Relaxed structures: I41/amd Mo2N(101) on F-43m GaN(110)

3 cells of Mo2N(101) on 4 of GaN(110), with [1-3-1] along [1-1-1]; the film is strained by +0.1% and −0.4% in the plane and +0.7% along its normal. The learned potential PET-MAD placed the film on the substrate, for up to three pairs of terminations. DFT then relaxed up to 6 Å on each side of the interface, with the rest of the substrate held and the rest of the film rigid, and the same atoms of each slab alone.

The interface (48 Ga, 48 Mo and 72 N atoms), relaxed in r2SCAN+rVV10:
168
Lattice="6.359 4.4965 0 -6.359 4.4965 0 0 0 46.08" pbc="T T F"
N -3.177 3.362 6.63
N 0.003 3.362 6.63
N 3.182 3.362 6.63
N 0.003 7.858 6.63
Ga -1.588 2.466 6.858
Ga 1.592 2.466 6.858
Ga -1.588 6.962 6.858
Ga 1.592 6.962 6.858
Ga 0.002 0.015 8.188
Ga -3.178 4.512 8.188
Ga 0.002 4.512 8.188
Ga 3.182 4.512 8.188
N -4.768 5.612 8.228
N -1.588 5.612 8.228
N 1.591 5.612 8.228
N 4.771 5.612 8.228
Ga -1.589 2.258 9.84
Ga 1.591 2.258 9.84
N -3.179 3.382 9.813
N 0.001 3.382 9.813
N 3.18 3.382 9.813
Ga -1.589 6.754 9.84
Ga 1.591 6.754 9.84
N 0.001 7.878 9.813
Ga 0 0 11.406
N -1.59 1.124 11.406
N 1.59 1.124 11.406
Ga -3.179 4.497 11.406
Ga 0 4.497 11.406
Ga 3.179 4.497 11.406
N -1.59 5.621 11.406
N 1.59 5.621 11.406
Ga -1.59 2.248 12.995
Ga 1.59 2.248 12.995
N -3.18 3.372 12.995
N 0 3.372 12.995
N 3.179 3.372 12.995
Ga -1.59 6.745 12.995
Ga 1.59 6.745 12.995
N 0 7.869 12.995
Ga 0 0 14.585
N -1.59 1.124 14.585
N 1.59 1.124 14.585
Ga -3.179 4.497 14.585
Ga 0 4.497 14.585
Ga 3.179 4.497 14.585
N -1.59 5.621 14.585
N 1.59 5.621 14.585
Ga -1.59 2.248 16.175
Ga 1.59 2.248 16.175
N -3.18 3.372 16.175
N 0 3.372 16.175
N 3.179 3.372 16.175
Ga -1.59 6.745 16.175
Ga 1.59 6.745 16.175
N 0 7.869 16.175
Ga 0 0 17.765
N -1.59 1.124 17.765
N 1.59 1.124 17.765
Ga -3.179 4.497 17.765
Ga 0 4.497 17.765
Ga 3.179 4.497 17.765
N -1.59 5.621 17.765
N 1.59 5.621 17.765
N 0.002 3.353 19.328
N 3.177 3.356 19.334
Ga 1.594 6.769 19.322
Ga -1.598 2.249 19.357
Ga 1.591 2.229 19.369
N -3.175 3.393 19.377
Ga -1.587 6.747 19.351
N -0.004 7.88 19.359
Ga 0.012 4.501 20.888
Ga 3.161 4.483 20.908
N -1.571 5.623 20.94
N 1.594 5.633 20.873
N 4.747 5.607 20.945
Ga -3.155 4.508 20.996
Ga 6.34 4.503 20.961
N -4.77 5.594 20.977
N -0.017 3.342 22.415
Ga 1.603 6.817 22.406
Ga -1.601 2.215 22.544
N 3.168 3.303 22.454
Ga -1.571 6.719 22.539
N -0.014 7.873 22.542
Ga 1.552 2.206 22.58
N -3.151 3.393 22.605
N 1.588 5.58 23.823
Ga 0.052 4.395 24.02
Ga 3.127 4.4 24.035
N -1.6 5.627 24.184
N 4.774 5.587 24.176
N 1.213 1.463 24.34
Ga -0.064 8.752 24.306
Ga -2.899 4.08 24.476
Mo -0.479 2.25 25.57
Mo 1.565 6.536 25.558
Mo -2.668 6.715 25.574
Mo -4.743 5.242 26.216
Mo -0.592 5.15 26.391
Mo 3.807 5.17 26.364
Mo -0.498 7.939 26.982
Mo -2.701 3.428 27.087
Mo 1.6 3.497 27.23
N -0.53 3.299 27.322
N 3.723 3.327 27.301
N -4.782 3.404 27.251
N 1.585 1.604 28.169
N 3.73 6.139 28.193
N -0.544 6.192 28.181
Mo -0.514 1.454 28.275
Mo -2.662 5.983 28.27
Mo 1.599 6.068 28.277
Mo -4.748 4.279 29.205
Mo -0.501 4.333 29.186
Mo 3.667 4.303 29.203
Mo -2.637 2.684 30.039
Mo 1.587 2.684 30.029
Mo -0.523 7.164 30.03
Mo -0.525 1.014 30.916
Mo -2.645 5.51 30.916
Mo 1.594 5.51 30.916
N -4.764 5.323 31.068
N -0.525 5.323 31.068
N 3.715 5.323 31.068
N -2.644 3.692 31.899
N 1.595 3.692 31.899
N -0.525 8.188 31.899
Mo -4.765 3.506 32.055
Mo -0.526 3.506 32.055
Mo 3.714 3.506 32.055
Mo -2.65 1.892 32.922
Mo 1.589 1.891 32.922
Mo -0.531 6.388 32.922
Mo -2.644 4.645 33.821
Mo 1.596 4.645 33.821
Mo 5.835 4.645 33.821
Mo -0.525 3.031 34.689
Mo 3.714 3.031 34.689
Mo 1.594 7.527 34.689
N -2.648 2.832 34.849
N 1.592 2.832 34.849
N -0.528 7.328 34.849
N -0.531 1.166 35.664
N -2.651 5.663 35.664
N 1.589 5.663 35.664
Mo -4.765 5.463 35.81
Mo -0.526 5.463 35.81
Mo 3.713 5.463 35.81
Mo -2.649 3.827 36.716
Mo 1.59 3.827 36.716
Mo -0.529 8.323 36.716
Mo -0.523 2.181 37.595
Mo -2.643 6.678 37.595
Mo 1.597 6.678 37.595
Mo -4.769 4.87 38.432
Mo -0.53 4.87 38.432
Mo 3.709 4.87 38.432
N -0.532 0.455 38.612
N -2.652 4.952 38.612
N 1.588 4.952 38.612
Mo -2.652 3.106 39.242
Mo 1.587 3.106 39.242
Mo -0.532 7.602 39.242
N -0.534 3.103 39.467
N 3.705 3.103 39.467
N 1.586 7.599 39.467

The strained slab of I41/amd Mo2N(101) alone (48 Mo and 24 N atoms), relaxed in r2SCAN+rVV10:
72
Lattice="6.359 4.4965 0 -6.359 4.4965 0 0 0 28" pbc="T T F"
Mo -0.521 1.287 7.022
Mo -2.637 5.821 7.026
Mo 1.598 5.837 7.029
Mo -4.752 4.856 8.006
Mo -0.518 4.858 8.008
Mo 3.705 4.857 8.006
N -0.52 2.855 8.138
N 3.719 2.862 8.191
N 1.599 7.362 8.214
Mo -2.628 3.299 8.732
Mo 1.591 3.3 8.733
Mo -0.524 7.793 8.731
Mo -0.521 1.47 9.745
N 1.598 1.479 9.665
N -0.521 5.972 9.67
N 3.719 5.975 9.666
Mo -2.64 5.942 9.754
Mo 1.598 5.932 9.757
Mo -4.764 4.147 10.73
Mo -0.523 4.147 10.731
Mo 3.724 4.147 10.731
Mo -2.645 2.618 11.521
Mo 1.604 2.618 11.52
Mo -0.518 7.114 11.522
Mo -0.521 0.914 12.39
Mo -2.64 5.41 12.39
Mo 1.599 5.41 12.39
N -4.759 5.222 12.543
N -0.52 5.222 12.543
N 3.719 5.222 12.543
N -2.64 3.591 13.374
N 1.6 3.591 13.374
N -0.52 8.088 13.374
Mo -4.761 3.406 13.529
Mo -0.521 3.406 13.529
Mo 3.718 3.406 13.529
Mo 1.593 1.791 14.397
Mo -0.526 6.288 14.397
Mo 3.713 6.288 14.397
Mo -2.639 4.544 15.296
Mo 1.6 4.544 15.296
Mo 5.84 4.544 15.296
Mo -0.521 2.931 16.163
Mo 3.719 2.931 16.163
Mo 1.599 7.427 16.163
N -2.643 2.731 16.324
N 1.596 2.731 16.324
N -0.523 7.228 16.324
N -0.526 1.066 17.139
N -2.646 5.562 17.139
N 1.593 5.562 17.139
Mo -4.761 5.363 17.285
Mo -0.521 5.363 17.285
Mo 3.718 5.363 17.285
Mo -2.644 3.727 18.191
Mo 1.595 3.727 18.191
Mo -0.525 8.223 18.191
Mo -0.518 2.081 19.069
Mo -2.638 6.578 19.069
Mo 1.601 6.578 19.069
Mo -4.765 4.769 19.906
Mo -0.525 4.769 19.906
Mo 3.714 4.769 19.906
N -2.647 4.852 20.086
N 1.592 4.852 20.086
N 5.832 4.852 20.086
Mo -2.648 3.006 20.717
Mo 1.592 3.005 20.717
Mo -0.528 7.502 20.717
N -0.529 3.003 20.942
N 3.71 3.003 20.942
N 1.59 7.499 20.942

The interface (48 Ga, 48 Mo and 72 N atoms), relaxed in r2SCAN+rVV10:
168
Lattice="6.359 4.4965 0 -6.359 4.4965 0 0 0 46.08" pbc="T T F"
N -3.177 3.362 6.502
N 0.003 3.362 6.502
N 3.182 3.362 6.502
N 0.003 7.858 6.502
Ga -1.588 2.466 6.73
Ga 1.592 2.466 6.73
Ga -1.588 6.962 6.73
Ga 1.592 6.962 6.73
Ga 0.002 0.015 8.06
Ga -3.178 4.512 8.06
Ga 0.002 4.512 8.06
Ga 3.182 4.512 8.06
N -4.768 5.612 8.1
N -1.588 5.612 8.1
N 1.591 5.612 8.1
N 4.771 5.612 8.1
Ga -1.589 2.258 9.712
Ga 1.591 2.258 9.712
N -3.179 3.382 9.685
N 0.001 3.382 9.685
N 3.18 3.382 9.685
Ga -1.589 6.754 9.712
Ga 1.591 6.754 9.712
N 0.001 7.878 9.685
Ga 0 0 11.278
N -1.59 1.124 11.278
N 1.59 1.124 11.278
Ga -3.179 4.497 11.278
Ga 0 4.497 11.278
Ga 3.179 4.497 11.278
N -1.59 5.621 11.278
N 1.59 5.621 11.278
Ga -1.59 2.248 12.868
Ga 1.59 2.248 12.868
N -3.18 3.372 12.868
N 0 3.372 12.868
N 3.179 3.372 12.868
Ga -1.59 6.745 12.868
Ga 1.59 6.745 12.868
N 0 7.869 12.868
Ga 0 0 14.457
N -1.59 1.124 14.457
N 1.59 1.124 14.457
Ga -3.179 4.497 14.457
Ga 0 4.497 14.457
Ga 3.179 4.497 14.457
N -1.59 5.621 14.457
N 1.59 5.621 14.457
Ga -1.59 2.248 16.047
Ga 1.59 2.248 16.047
N -3.18 3.372 16.047
N 0 3.372 16.047
N 3.179 3.372 16.047
Ga -1.59 6.745 16.047
Ga 1.59 6.745 16.047
N 0 7.869 16.047
Ga 0 0 17.637
N -1.59 1.124 17.637
N 1.59 1.124 17.637
Ga -3.179 4.497 17.637
Ga 0 4.497 17.637
Ga 3.179 4.497 17.637
N -1.59 5.621 17.637
N 1.59 5.621 17.637
Ga -1.591 2.254 19.221
Ga 1.59 2.26 19.204
N -3.181 3.369 19.226
N 0.004 3.38 19.224
N 3.176 3.38 19.224
Ga 1.59 6.742 19.227
Ga -1.589 6.751 19.221
N 0.002 7.865 19.226
Ga -0.017 0.039 20.789
Ga -3.162 4.535 20.79
Ga -0.011 4.464 20.846
Ga 3.191 4.465 20.846
N -4.769 5.608 20.75
N -1.559 5.613 20.788
N 4.739 5.613 20.789
N 1.589 5.62 20.892
Ga 1.589 2.21 22.347
Ga 1.591 6.974 22.271
Ga -1.682 2.19 22.414
N -0.048 3.253 22.351
N 3.226 3.254 22.351
N -3.167 3.456 22.419
Ga -1.497 6.688 22.411
N -0.011 7.952 22.418
N 1.589 1.184 23.93
Ga -0.135 4.152 24.049
Ga 3.313 4.15 24.05
N -1.292 5.628 23.997
N 4.472 5.627 24
Ga -0.044 0.123 24.093
Ga -3.134 4.623 24.092
N 1.589 4.336 24.789
N -0.525 2.729 25.589
N 3.698 2.725 25.59
N 1.586 6.997 25.579
Mo -2.619 2.548 25.734
Mo -0.569 7.042 25.734
Mo 1.587 2.437 25.751
Mo 1.587 5.208 26.593
Mo -0.532 0.82 26.663
Mo -2.659 5.314 26.667
Mo -4.774 3.682 27.305
Mo -0.491 3.599 27.451
Mo 3.664 3.597 27.452
Mo -2.673 1.969 28.228
Mo -0.514 6.464 28.229
Mo 1.585 1.908 28.315
N 1.586 6.387 28.446
N -0.544 1.779 28.492
N -2.644 6.275 28.495
N -4.774 4.569 29.349
N -0.542 4.651 29.347
N 3.713 4.651 29.347
Mo 1.585 4.5 29.448
Mo -2.661 4.447 29.509
Mo 5.832 4.447 29.507
Mo -0.52 2.801 30.347
Mo 3.69 2.801 30.347
Mo 1.584 7.247 30.367
Mo -4.773 5.551 31.232
Mo -0.533 5.551 31.232
Mo 3.706 5.551 31.232
Mo -2.654 3.938 32.1
Mo 1.585 3.938 32.1
Mo -0.534 8.434 32.1
N -4.773 3.75 32.252
N -0.534 3.75 32.252
N 3.706 3.75 32.252
N -2.654 2.119 33.083
N 1.586 2.119 33.083
N -0.534 6.615 33.083
Mo -0.535 1.933 33.239
Mo -2.655 6.43 33.239
Mo 1.585 6.43 33.239
Mo -4.779 4.815 34.106
Mo -0.54 4.815 34.106
Mo 3.7 4.815 34.106
Mo -2.654 2.915 35.025
Mo 1.585 2.915 35.025
Mo -0.535 7.412 35.025
Mo -0.536 1.276 35.837
Mo -2.656 5.772 35.837
Mo 1.583 5.772 35.837
N -4.777 5.59 36.028
N -0.538 5.59 36.028
N 3.701 5.59 36.028
N -2.659 3.952 36.9
N 1.58 3.952 36.9
N -0.54 8.448 36.9
Mo -4.775 3.789 37.092
Mo -0.535 3.789 37.092
Mo 3.704 3.789 37.092
Mo -2.654 2.077 37.928
Mo 1.585 2.077 37.928
Mo -0.534 6.573 37.928
Mo -0.535 0.511 38.688
Mo -2.655 5.007 38.688
Mo 1.585 5.007 38.688
Mo -0.538 3.061 39.506
Mo 3.701 3.061 39.506
Mo 1.581 7.558 39.506
N -2.658 3.301 39.717
N 1.581 3.301 39.717
N -0.538 7.798 39.717

The strained slab of I41/amd Mo2N(101) alone (48 Mo and 24 N atoms), relaxed in r2SCAN+rVV10:
72
Lattice="6.359 4.4965 0 -6.359 4.4965 0 0 0 28" pbc="T T F"
N -0.532 2.366 6.975
N -2.652 6.862 6.975
N 1.588 6.862 6.975
Mo -2.651 2.529 7.156
Mo 1.588 2.525 7.157
Mo -0.532 7.022 7.157
Mo -0.532 0.643 8.026
Mo -2.652 5.139 8.026
Mo 1.588 5.141 8.026
Mo -4.772 3.612 8.664
Mo -0.531 3.612 8.666
Mo 3.707 3.611 8.665
Mo -2.652 1.894 9.564
Mo 1.588 1.893 9.565
Mo -0.532 6.39 9.564
N -0.532 1.795 9.764
N -2.651 6.291 9.765
N 1.588 6.292 9.764
N -4.772 4.553 10.657
N -0.532 4.554 10.657
N 3.707 4.553 10.657
Mo -2.652 4.428 10.796
Mo 1.587 4.428 10.796
Mo 5.827 4.428 10.795
Mo -0.533 2.731 11.69
Mo 3.706 2.731 11.69
Mo 1.587 7.227 11.69
Mo -4.771 5.472 12.562
Mo -0.531 5.472 12.562
Mo 3.708 5.472 12.562
Mo -2.652 3.859 13.43
Mo 1.587 3.859 13.43
Mo -0.532 8.355 13.43
N -4.771 3.671 13.582
N -0.532 3.671 13.582
N 3.708 3.671 13.582
N -2.651 2.04 14.413
N 1.588 2.04 14.413
N -0.532 6.536 14.413
Mo -0.533 1.855 14.569
Mo -2.652 6.351 14.569
Mo 1.587 6.351 14.569
Mo -4.777 4.737 15.436
Mo -0.538 4.737 15.436
Mo 3.702 4.737 15.436
Mo -2.652 2.836 16.355
Mo 1.587 2.836 16.355
Mo -0.532 7.333 16.355
Mo -0.534 1.197 17.167
Mo -2.654 5.694 17.167
Mo 1.585 5.694 17.167
N -4.775 5.511 17.358
N -0.536 5.511 17.358
N 3.703 5.511 17.358
N -2.657 3.873 18.23
N 1.582 3.873 18.23
N -0.537 8.37 18.23
Mo -4.773 3.71 18.422
Mo -0.533 3.71 18.422
Mo 3.706 3.71 18.422
Mo -2.652 1.998 19.258
Mo 1.587 1.998 19.258
Mo -0.532 6.494 19.258
Mo -0.533 0.432 20.018
Mo -2.653 4.928 20.018
Mo 1.587 4.928 20.018
Mo -0.536 2.982 20.836
Mo 3.703 2.982 20.836
Mo 1.584 7.479 20.836
N -2.656 3.222 21.047
N 1.583 3.222 21.047
N -0.536 7.719 21.047

The interface (48 Ga, 48 Mo and 72 N atoms), relaxed in r2SCAN+rVV10:
168
Lattice="6.359 4.4965 0 -6.359 4.4965 0 0 0 48" pbc="T T F"
N -3.177 3.362 7.459
N 0.003 3.362 7.459
N 3.182 3.362 7.459
N 0.003 7.858 7.459
Ga -1.588 2.466 7.687
Ga 1.592 2.466 7.687
Ga -1.588 6.962 7.687
Ga 1.592 6.962 7.687
Ga 0.002 0.015 9.017
Ga -3.178 4.512 9.017
Ga 0.002 4.512 9.017
Ga 3.182 4.512 9.017
N -4.768 5.612 9.057
N -1.588 5.612 9.057
N 1.591 5.612 9.057
N 4.771 5.612 9.057
N -3.179 3.382 10.642
N 0.001 3.382 10.642
N 3.18 3.382 10.642
N 0.001 7.878 10.642
Ga -1.589 2.258 10.669
Ga 1.591 2.258 10.669
Ga -1.589 6.754 10.669
Ga 1.591 6.754 10.669
Ga 0 0 12.235
N -1.59 1.124 12.235
N 1.59 1.124 12.235
Ga -3.179 4.497 12.235
Ga 0 4.497 12.235
Ga 3.179 4.497 12.235
N -1.59 5.621 12.235
N 1.59 5.621 12.235
Ga -1.59 2.248 13.825
Ga 1.59 2.248 13.825
N -3.18 3.372 13.825
N 0 3.372 13.825
N 3.179 3.372 13.825
Ga -1.59 6.745 13.825
Ga 1.59 6.745 13.825
N 0 7.869 13.825
Ga 0 0 15.414
N -1.59 1.124 15.414
N 1.59 1.124 15.414
Ga -3.179 4.497 15.414
Ga 0 4.497 15.414
Ga 3.179 4.497 15.414
N -1.59 5.621 15.414
N 1.59 5.621 15.414
Ga -1.59 2.248 17.004
Ga 1.59 2.248 17.004
N -3.18 3.372 17.004
N 0 3.372 17.004
N 3.179 3.372 17.004
Ga -1.59 6.745 17.004
Ga 1.59 6.745 17.004
N 0 7.869 17.004
Ga 0 0 18.594
N -1.59 1.124 18.594
N 1.59 1.124 18.594
Ga -3.179 4.497 18.594
Ga 0 4.497 18.594
Ga 3.179 4.497 18.594
N -1.59 5.621 18.594
N 1.59 5.621 18.594
Ga -1.59 2.244 20.182
Ga 1.586 2.253 20.176
N -3.176 3.369 20.18
N -0.004 3.369 20.18
N 3.183 3.377 20.181
Ga 1.593 6.75 20.176
Ga -1.59 6.752 20.17
N -0.004 7.873 20.18
N 1.555 1.12 21.743
Ga -3.2 4.543 21.742
Ga 0.019 4.543 21.742
N -1.59 5.612 21.724
N 1.623 5.616 21.744
Ga 3.17 4.46 21.798
Ga 0.009 8.956 21.798
N 4.769 5.619 21.855
Ga -1.59 2.511 23.196
N 3.15 3.241 23.313
N 0.028 7.738 23.314
Ga 1.494 2.204 23.365
N -3.195 3.47 23.363
N 0.014 3.47 23.363
Ga -1.591 6.649 23.37
Ga 1.684 6.701 23.365
N 1.283 1.143 24.921
Ga 3.114 4.239 24.935
N 1.894 5.639 24.921
Ga 0.063 8.736 24.935
N -1.591 5.625 24.968
Ga -3.267 4.564 25.089
Ga 0.085 4.565 25.09
N 4.768 4.268 25.792
N -1.591 2.45 26.633
N 2.68 2.544 26.701
N 0.496 7.04 26.701
Mo 0.604 2.438 26.773
Mo -1.592 6.903 26.812
Mo 2.573 6.935 26.773
N 0.543 0.587 27.701
N -1.591 5.056 27.743
N 2.633 5.083 27.701
Mo 4.768 5.177 27.694
Mo -3.697 5.16 27.757
Mo 0.514 5.16 27.758
Mo -1.591 3.236 28.558
Mo 2.665 3.286 28.598
Mo 0.51 7.783 28.598
Mo 0.528 1.777 29.41
Mo 2.649 6.274 29.41
Mo -1.591 6.244 29.463
Mo -3.71 4.594 30.394
Mo 0.527 4.594 30.394
Mo 4.768 4.609 30.409
N -1.591 4.411 30.46
N -5.835 4.452 30.453
N 2.653 4.452 30.453
Mo -1.592 2.568 31.428
Mo 2.643 2.591 31.426
N -3.708 2.757 31.364
N 0.524 2.756 31.364
Mo 0.532 7.088 31.426
N -1.592 7.263 31.381
Mo 0.524 0.896 32.345
Mo -1.595 5.393 32.345
Mo 2.644 5.393 32.345
Mo -3.708 3.649 33.244
Mo 0.531 3.649 33.244
Mo 4.77 3.649 33.244
Mo -1.59 2.035 34.111
Mo 2.65 2.035 34.111
Mo 0.53 6.532 34.111
N 0.531 1.848 34.264
N -1.589 6.344 34.264
N 2.65 6.344 34.264
N -3.709 4.713 35.095
N 0.53 4.713 35.095
N 4.77 4.713 35.095
Mo -5.83 4.528 35.251
Mo -1.59 4.528 35.251
Mo 2.649 4.528 35.251
Mo -3.712 2.816 36.142
Mo 0.527 2.816 36.142
Mo -1.593 7.312 36.142
Mo -1.59 1.25 36.907
Mo -3.71 5.747 36.907
Mo 0.53 5.747 36.907
N -3.716 3.941 37.935
N 0.524 3.941 37.935
N 4.763 3.941 37.935
Mo -1.593 3.976 37.857
Mo 2.647 3.976 37.857
Mo 0.527 8.473 37.857
Mo 0.533 2.082 38.92
Mo -1.586 6.578 38.92
Mo 2.653 6.578 38.92
N -1.587 2.499 39.374
N 2.653 2.499 39.374
N 0.533 6.995 39.374
Mo -3.707 5.009 39.594
Mo 0.532 5.009 39.594
Mo 4.772 5.009 39.594
Mo -1.595 4.024 40.582
Mo 2.644 4.024 40.582
Mo 0.525 8.52 40.582

The strained slab of I41/amd Mo2N(101) alone (48 Mo and 24 N atoms), relaxed in r2SCAN+rVV10:
72
Lattice="6.359 4.4965 0 -6.359 4.4965 0 0 0 28" pbc="T T F"
N -1.593 2.452 7.058
N 2.647 2.452 7.058
N 0.527 6.949 7.058
Mo 0.527 2.444 7.248
Mo -1.592 6.941 7.248
Mo 2.647 6.941 7.248
N 0.527 0.586 7.976
N -1.593 5.082 7.976
N 2.647 5.082 7.976
Mo -3.712 5.134 8.1
Mo 0.527 5.134 8.1
Mo 4.766 5.134 8.1
Mo -1.593 3.31 8.936
Mo 2.646 3.31 8.936
Mo 0.526 7.807 8.936
Mo 0.527 1.755 9.818
Mo -1.593 6.251 9.818
Mo 2.647 6.251 9.818
Mo -3.712 4.588 10.72
Mo 0.527 4.588 10.72
Mo 4.767 4.588 10.72
N -5.831 4.417 10.822
N -1.592 4.417 10.822
N 2.647 4.417 10.822
N -3.713 2.752 11.71
N 0.527 2.752 11.71
N -1.593 7.249 11.71
Mo -1.593 2.554 11.779
Mo 2.646 2.554 11.779
Mo 0.527 7.05 11.779
Mo 0.523 0.887 12.705
Mo -1.597 5.383 12.705
Mo 2.643 5.383 12.705
Mo -3.71 3.64 13.604
Mo 0.53 3.64 13.604
Mo 4.769 3.64 13.604
Mo -1.591 2.026 14.472
Mo 2.648 2.026 14.472
Mo 0.529 6.522 14.472
N 0.529 1.838 14.624
N -1.59 6.335 14.624
N 2.649 6.335 14.624
N -3.71 4.704 15.455
N 0.529 4.704 15.455
N 4.769 4.704 15.455
Mo -5.831 4.518 15.611
Mo -1.591 4.518 15.611
Mo 2.648 4.518 15.611
Mo -3.714 2.806 16.502
Mo 0.526 2.806 16.502
Mo -1.594 7.303 16.502
Mo -1.591 1.241 17.267
Mo -3.711 5.737 17.267
Mo 0.528 5.737 17.267
Mo -1.594 3.967 18.217
Mo 2.646 3.967 18.217
Mo 0.526 8.463 18.217
N -3.717 3.931 18.295
N 0.522 3.931 18.295
N 4.762 3.931 18.295
Mo 0.532 2.072 19.28
Mo -1.588 6.569 19.28
Mo 2.652 6.569 19.28
N -1.588 2.489 19.734
N 2.651 2.489 19.734
N 0.532 6.986 19.734
Mo -3.708 5 19.954
Mo 0.531 5 19.954
Mo 4.77 5 19.954
Mo -1.596 4.014 20.942
Mo 2.643 4.014 20.942
Mo 0.523 8.511 20.942
